Relaxed point defects in Cr3GaO6 (I41/amd)

Each is one defect in a periodic cell, named by the atoms that it adds and removes. Nearby atoms may have rearranged, and its site needn't be the most stable one. Unless it was free, the lattice is the bulk crystal's, which may come from another functional.

One O vacancy (Cr96Ga32O191), relaxed in r2SCAN:
319
Lattice="0 -11.6571 0 -11.6571 0 0 0 0 -24.9144" pbc="T T T"
Cr -0.004 -11.63 -24.891
O -10.247 -10.222 -24.894
O -7.244 -10.211 -24.892
O -4.418 -10.217 -24.893
O -1.404 -10.209 -24.901
Cr -5.811 -8.756 -24.909
Cr -11.643 -8.749 -24.91
Cr -5.855 -5.843 -24.911
Cr -0.026 -5.838 -24.908
O -10.25 -4.382 -24.887
O -7.247 -4.382 -24.891
O -4.42 -4.39 -24.89
O -1.414 -4.374 -24.887
Cr -11.64 -2.92 -24.897
Cr -5.811 -2.932 -24.912
O -1.402 -1.458 -24.899
O -10.254 -1.448 -24.902
Cr -5.85 -0.012 -24.91
Ga -8.746 -7.301 -23.775
Ga -2.924 -7.302 -23.775
Ga -8.727 -1.481 -23.779
Ga -2.926 -1.476 -23.778
O -5.818 -11.488 -23.001
O -0.01 -8.959 -23.008
O -5.851 -8.948 -22.998
O -11.647 -5.655 -22.996
O -5.818 -5.662 -22.998
O -5.849 -3.115 -22.999
O -0.018 -3.103 -22.985
Cr -1.363 -10.277 -22.884
Cr -10.269 -10.22 -22.891
Cr -7.247 -10.228 -22.856
Cr -4.416 -10.198 -22.856
Cr -10.252 -4.372 -22.85
Cr -7.241 -4.402 -22.853
Cr -4.424 -4.376 -22.853
Cr -1.414 -4.396 -22.85
O -8.767 -11.611 -22.752
O -2.913 -11.608 -22.748
O -8.733 -8.827 -22.742
O -2.94 -8.819 -22.749
O -8.755 -5.768 -22.746
O -2.922 -5.765 -22.748
O -8.739 -3.007 -22.746
O -2.915 -3.006 -22.745
O -10.146 -10.241 -20.863
O -1.521 -10.231 -20.86
O -7.367 -10.215 -20.848
O -4.299 -10.226 -20.848
Cr -2.921 -8.72 -20.754
O -10.132 -4.395 -20.843
O -7.365 -4.384 -20.844
O -4.303 -4.396 -20.844
O -1.536 -4.384 -20.844
Cr -8.769 -8.718 -20.745
Cr -8.737 -5.896 -20.737
Cr -2.905 -5.898 -20.739
Cr -8.762 -2.885 -20.736
Cr -2.933 -2.885 -20.737
Cr -8.74 -0.064 -20.742
Cr -2.903 -0.066 -20.741
O -10.024 -7.29 -20.595
O -7.481 -7.324 -20.595
O -4.185 -7.296 -20.595
O -1.641 -7.32 -20.598
O -10.027 -1.46 -20.602
O -7.478 -1.49 -20.596
O -4.191 -1.461 -20.595
O -1.642 -1.491 -20.599
Ga -5.833 -10.219 -19.819
Ga -0.005 -10.216 -19.813
Ga -5.834 -4.391 -19.812
Ga -0.006 -4.391 -19.811
O -8.749 -8.72 -18.704
O -5.838 -8.719 -18.666
O -2.912 -8.72 -18.706
O -0.008 -8.717 -18.662
Cr -10.206 -7.326 -18.682
Cr -7.293 -7.287 -18.685
Cr -4.374 -7.33 -18.685
Cr -1.463 -7.285 -18.685
O -8.752 -5.893 -18.701
O -5.831 -5.896 -18.665
O -2.923 -5.894 -18.702
O -0.002 -5.893 -18.662
O -8.746 -2.887 -18.702
O -5.838 -2.888 -18.664
O -2.915 -2.888 -18.702
O -0.009 -2.888 -18.663
Cr -10.207 -1.496 -18.684
Cr -7.291 -1.454 -18.684
Cr -4.376 -1.496 -18.683
Cr -1.461 -1.454 -18.683
O -8.753 -0.063 -18.705
O -5.83 -0.063 -18.665
O -2.922 -0.064 -18.702
O -0.001 -0.064 -18.662
Ga -8.749 -10.22 -17.552
Ga -2.918 -10.218 -17.553
Ga -8.748 -4.39 -17.551
Ga -2.919 -4.391 -17.552
O -10.39 -7.289 -16.769
O -7.107 -7.321 -16.772
O -4.561 -7.291 -16.772
O -1.278 -7.32 -16.771
O -10.389 -1.461 -16.772
O -7.107 -1.49 -16.772
O -4.562 -1.46 -16.771
O -1.278 -1.491 -16.771
Cr -11.65 -8.713 -16.626
Cr -5.821 -8.715 -16.628
Cr -5.846 -5.897 -16.629
Cr -0.019 -5.895 -16.626
Cr -11.65 -2.885 -16.627
Cr -5.821 -2.885 -16.627
Cr -5.846 -0.066 -16.628
Cr -0.018 -0.066 -16.627
O -10.279 -10.224 -16.518
O -7.218 -10.213 -16.519
O -4.449 -10.224 -16.519
O -1.389 -10.213 -16.518
O -10.279 -4.395 -16.518
O -7.217 -4.385 -16.519
O -4.45 -4.396 -16.52
O -1.389 -4.384 -16.518
O -5.829 -11.601 -14.618
O 0 -11.601 -14.617
O -5.84 -8.834 -14.618
O -0.011 -8.834 -14.616
O -5.829 -5.773 -14.618
O 0 -5.773 -14.617
O -5.84 -3.006 -14.618
O -0.011 -3.005 -14.617
Cr -10.158 -10.205 -14.509
Cr -7.339 -10.23 -14.51
Cr -4.329 -10.205 -14.51
Cr -1.51 -10.23 -14.509
Cr -10.158 -4.376 -14.509
Cr -7.339 -4.402 -14.51
Cr -4.33 -4.377 -14.51
Cr -1.511 -4.402 -14.509
O -8.763 -11.49 -14.365
O -2.935 -11.49 -14.365
O -8.733 -8.945 -14.365
O -2.905 -8.945 -14.365
O -8.764 -5.662 -14.365
O -2.935 -5.662 -14.365
O -8.734 -3.116 -14.365
O -2.906 -3.116 -14.365
Ga -5.834 -7.304 -13.586
Ga -0.006 -7.303 -13.584
Ga -5.834 -1.475 -13.585
Ga -0.006 -1.475 -13.584
O -10.161 -10.22 -12.471
O -7.336 -10.213 -12.472
O -4.332 -10.22 -12.472
O -1.508 -10.213 -12.471
Cr -8.77 -8.76 -12.453
Cr -2.941 -8.76 -12.453
Cr -8.727 -5.846 -12.453
Cr -2.899 -5.845 -12.453
O -10.161 -4.392 -12.472
O -7.336 -4.385 -12.472
O -4.333 -4.392 -12.472
O -1.508 -4.385 -12.472
Cr -8.77 -2.931 -12.453
Cr -2.942 -2.931 -12.453
Cr -8.727 -0.017 -12.453
Cr -2.899 -0.017 -12.453
O -10.161 -7.299 -12.433
O -7.336 -7.306 -12.433
O -4.333 -7.299 -12.433
O -1.508 -7.306 -12.433
O -10.161 -1.471 -12.433
O -7.336 -1.478 -12.433
O -4.333 -1.471 -12.433
O -1.508 -1.478 -12.433
Ga -5.834 -10.216 -11.321
Ga -0.006 -10.216 -11.321
Ga -5.834 -4.388 -11.321
Ga -0.006 -4.387 -11.321
O -8.734 -8.574 -10.54
O -2.906 -8.574 -10.54
O -8.764 -6.029 -10.54
O -2.935 -6.029 -10.54
O -8.734 -2.746 -10.54
O -2.905 -2.746 -10.54
O -8.764 -0.201 -10.54
O -2.935 -0.201 -10.54
Cr -10.158 -7.314 -10.396
Cr -7.34 -7.289 -10.397
Cr -4.33 -7.314 -10.396
Cr -1.511 -7.289 -10.396
Cr -10.158 -1.486 -10.396
Cr -7.339 -1.461 -10.397
Cr -4.33 -1.486 -10.396
Cr -1.511 -1.461 -10.396
O -5.84 -8.686 -10.288
O -0.012 -8.686 -10.288
O -5.829 -5.918 -10.288
O -0.001 -5.918 -10.288
O -5.84 -2.857 -10.288
O -0.012 -2.857 -10.287
O -5.829 -0.089 -10.288
O 0 -0.089 -10.287
O -10.28 -7.295 -8.386
O -7.218 -7.306 -8.386
O -4.451 -7.295 -8.386
O -1.39 -7.306 -8.387
O -10.279 -1.466 -8.387
O -7.218 -1.478 -8.387
O -4.451 -1.466 -8.386
O -1.39 -1.478 -8.387
Cr -5.847 -11.624 -8.279
Cr -0.019 -11.625 -8.278
Cr -11.651 -8.806 -8.279
Cr -5.822 -8.806 -8.279
Cr -5.847 -5.795 -8.278
Cr -0.019 -5.795 -8.279
Cr -11.651 -2.976 -8.278
Cr -5.822 -2.977 -8.279
O -10.391 -10.23 -8.134
O -7.107 -10.2 -8.134
O -4.562 -10.23 -8.134
O -1.279 -10.2 -8.134
O -10.391 -4.4 -8.134
O -7.107 -4.371 -8.134
O -4.562 -4.401 -8.134
O -1.279 -4.37 -8.133
Ga -8.749 -7.299 -7.354
Ga -2.92 -7.299 -7.354
Ga -8.749 -1.471 -7.354
Ga -2.92 -1.471 -7.354
O -8.753 -11.627 -6.202
O -5.831 -11.626 -6.241
O -2.923 -11.627 -6.202
O -0.003 -11.628 -6.24
Cr -10.207 -10.193 -6.222
Cr -7.292 -10.235 -6.222
Cr -4.377 -10.193 -6.222
Cr -1.463 -10.235 -6.222
O -8.746 -8.802 -6.204
O -5.838 -8.802 -6.242
O -2.916 -8.802 -6.204
O -0.01 -8.802 -6.241
O -8.753 -5.797 -6.203
O -5.831 -5.796 -6.241
O -2.924 -5.797 -6.203
O -0.003 -5.797 -6.242
Cr -10.207 -4.363 -6.222
Cr -7.292 -4.405 -6.221
Cr -4.377 -4.363 -6.222
Cr -1.463 -4.406 -6.221
O -8.747 -2.972 -6.201
O -5.838 -2.973 -6.241
O -2.916 -2.972 -6.201
O -0.01 -2.971 -6.24
Ga -5.834 -7.299 -5.092
Ga -0.006 -7.299 -5.091
Ga -5.834 -1.471 -5.091
Ga -0.008 -1.471 -5.086
O -10.022 -10.229 -4.309
O -7.478 -10.199 -4.31
O -4.192 -10.228 -4.31
O -1.647 -10.198 -4.309
O -10.023 -4.399 -4.309
O -7.478 -4.367 -4.309
O -4.191 -4.398 -4.309
O -1.646 -4.369 -4.308
Cr -8.738 -11.624 -4.166
Cr -2.907 -11.623 -4.165
Cr -8.762 -8.803 -4.168
Cr -2.932 -8.803 -4.167
Cr -8.736 -5.793 -4.167
Cr -2.907 -5.793 -4.167
Cr -8.765 -2.974 -4.164
Cr -2.93 -2.974 -4.163
O -10.132 -7.292 -4.06
O -7.366 -7.304 -4.06
O -4.303 -7.293 -4.061
O -1.537 -7.303 -4.06
O -7.366 -1.476 -4.06
O -4.303 -1.465 -4.059
O -10.137 -1.463 -4.048
O -1.535 -1.475 -4.048
O -8.743 -8.681 -2.158
O -2.913 -8.681 -2.158
O -8.754 -5.913 -2.158
O -2.925 -5.914 -2.158
O -2.911 -2.852 -2.151
O -8.749 -2.848 -2.152
O -8.754 -0.087 -2.156
O -2.926 -0.087 -2.155
Cr -7.243 -7.285 -2.051
Cr -4.425 -7.311 -2.051
Cr -1.415 -7.283 -2.05
Cr -7.241 -1.459 -2.053
Cr -4.425 -1.484 -2.052
Cr -10.254 -7.308 -2.05
Cr -10.257 -1.476 -2.037
Cr -1.416 -1.452 -2.033
O -5.85 -8.571 -1.908
O -0.02 -8.567 -1.91
O -11.647 -6.022 -1.906
O -5.82 -6.025 -1.91
O -5.849 -2.746 -1.91
O -0.02 -2.735 -1.893
O -5.819 -0.199 -1.91
O 0 -0.19 -1.889
Ga -8.735 -10.212 -1.132
Ga -2.915 -10.211 -1.125
Ga -8.75 -4.384 -1.125
Ga -2.917 -4.385 -1.123
O -10.248 -7.292 -0.013
O -7.246 -7.303 -0.015
O -4.424 -7.293 -0.019
O -1.417 -7.299 -0.013
O -7.239 -1.477 -0.018
O -4.422 -1.47 -0.017
